Relaxed structures from a DFT study of these cases:
- Ir (Fm-3m)
- pseudomorphic Ir on bare MgO(100)

They can include metastable forms and reference structures, such as a clean host or a free molecule. Learned potentials proposed many of the starting structures, and made any amorphous part.

Whole layers (IrMg3O3, net moment 1.9 μB), relaxed in r2SCAN+rVV10 with the first 2 atoms held:
7
Lattice="2.9664 0 0 0 2.9664 0 0 0 26.2" pbc="T T F"
O 0 0 2
Mg 1.483 1.483 2.04
Mg 0 0 4.12
O 1.483 1.483 4.125
O 0 0 6.22
Mg 1.483 1.483 6.24
Ir 1.483 1.483 9.118

Whole layers (IrMg3O3, net moment 2 μB), relaxed in r2SCAN+rVV10 with the first 2 atoms held:
7
Lattice="2.9664 0 0 0 2.9664 0 0 0 26.2" pbc="T T F"
O 0 0 2
Mg 1.483 1.483 2.04
Mg 2.965 0 4.108
O 1.482 1.483 4.13
O 2.966 2.966 6.184
Mg 1.483 1.483 6.281
Ir 2.964 2.964 8.521

Whole layers (IrMg3O3), relaxed in PBEsol with the first 2 atoms held:
7
Lattice="2.9664 0 0 0 2.9664 0 0 0 26.2" pbc="T T F"
O 0 0 2
Mg 1.483 1.483 2.04
Mg 0 0 4.119
O 1.483 1.483 4.15
O 2.966 2.965 6.195
Mg 1.483 1.484 6.368
Ir 2.966 0.002 8.25

Whole layers (IrMg3O3, net moment 1.8 μB), relaxed in rev-vdW-DF2 with the first 2 atoms held:
7
Lattice="2.9664 0 0 0 2.9664 0 0 0 26.2" pbc="T T F"
O 0 0 2
Mg 1.483 1.483 2.04
Mg 0.001 0 4.139
O 1.484 1.484 4.162
O 0.001 0.001 6.244
Mg 1.484 1.484 6.363
Ir 0.004 0.004 8.562

Whole layers (IrMg3O3), relaxed in r2SCAN+rVV10 with the first 2 atoms held:
7
Lattice="2.9664 0 0 0 2.9664 0 0 0 26.2" pbc="T T F"
O 0 0 2
Mg 1.483 1.483 2.04
Mg 0 0 4.107
O 1.483 1.483 4.136
O 0 2.966 6.165
Mg 1.483 1.483 6.333
Ir 0 2.965 8.22

Whole layers (Ir2Mg3O3, net moment 2.3 μB), relaxed in r2SCAN+rVV10 with the first 2 atoms held:
8
Lattice="2.9664 0 0 0 2.9664 0 0 0 26.2" pbc="T T F"
O 0 0 2
Mg 1.483 1.483 2.04
Mg 0 0 4.111
O 1.483 1.483 4.13
O 0 0 6.185
Mg 1.483 1.483 6.279
Ir 0 0 8.51
Ir 1.483 1.483 10.045

Whole layers (Ir2Mg3O3, net moment 1.2 μB), relaxed in r2SCAN+rVV10 with the first 2 atoms held:
8
Lattice="2.9664 0 0 0 2.9664 0 0 0 26.2" pbc="T T F"
O 0 0 2
Mg 1.483 1.483 2.04
Mg 0 0 4.119
O 1.483 1.483 4.123
O 0 0 6.226
Mg 1.483 1.483 6.227
Ir 1.483 1.483 9.245
Ir 0 0 10.641

Whole layers (Ir2Mg3O3, net moment 0.5 μB), relaxed in PBEsol with the first 2 atoms held:
8
Lattice="2.9664 0 0 0 2.9664 0 0 0 26.2" pbc="T T F"
O 0 0 2
Mg 1.483 1.483 2.04
Mg 0 0 4.123
O 1.483 1.483 4.145
O 0 0 6.212
Mg 1.483 1.483 6.321
Ir 0.004 0.002 8.484
Ir 1.487 1.485 9.981

Whole layers (Ir2Mg3O3, net moment 0.7 μB), relaxed in rev-vdW-DF2 with the first 2 atoms held:
8
Lattice="2.9664 0 0 0 2.9664 0 0 0 26.2" pbc="T T F"
O 0 0 2
Mg 1.483 1.483 2.04
Mg 0.001 0 4.14
O 1.484 1.484 4.161
O 0.001 0.001 6.245
Mg 1.485 1.484 6.35
Ir 0.003 0.002 8.573
Ir 1.487 1.485 10.122

Whole layers (Ir3Mg3O3), relaxed in r2SCAN+rVV10 with the first 2 atoms held:
9
Lattice="2.9664 0 0 0 2.9664 0 0 0 26.2" pbc="T T F"
O 0 0 2
Mg 1.483 1.483 2.04
O 1.482 1.483 4.132
Mg 2.965 2.966 4.107
O 2.964 2.966 6.172
Mg 1.481 1.482 6.298
Ir 2.963 2.965 8.367
Ir 1.479 1.482 10.119
Ir 2.962 2.965 11.704

Whole layers (Ir3Mg3O3, net moment 0.3 μB), relaxed in r2SCAN+rVV10 with the first 2 atoms held:
9
Lattice="2.9664 0 0 0 2.9664 0 0 0 26.2" pbc="T T F"
O 0 0 2
Mg 1.483 1.483 2.04
Mg 0 0 4.119
O 1.483 1.483 4.124
O 0 0 6.226
Mg 1.483 1.483 6.227
Ir 1.483 1.483 9.174
Ir 0 0 10.771
Ir 1.483 1.483 12.371

Whole layers (Ir3Mg3O3), relaxed in PBEsol with the first 2 atoms held:
9
Lattice="2.9664 0 0 0 2.9664 0 0 0 26.2" pbc="T T F"
O 0 0 2
Mg 1.483 1.483 2.04
O 1.482 1.483 4.147
Mg 2.965 2.966 4.121
O 2.964 2.965 6.203
Mg 1.481 1.482 6.334
Ir 2.962 2.964 8.4
Ir 1.478 1.481 10.143
Ir 2.961 2.964 11.73

Whole layers (Ir3Mg3O3), relaxed in rev-vdW-DF2 with the first 2 atoms held:
9
Lattice="2.9664 0 0 0 2.9664 0 0 0 26.2" pbc="T T F"
O 0 0 2
Mg 1.483 1.483 2.04
Mg 0.001 0.001 4.137
O 1.484 1.484 4.161
O 0.003 0.001 6.233
Mg 1.486 1.484 6.359
Ir 0.005 0.002 8.479
Ir 1.489 1.486 10.249
Ir 0.005 0.002 11.876
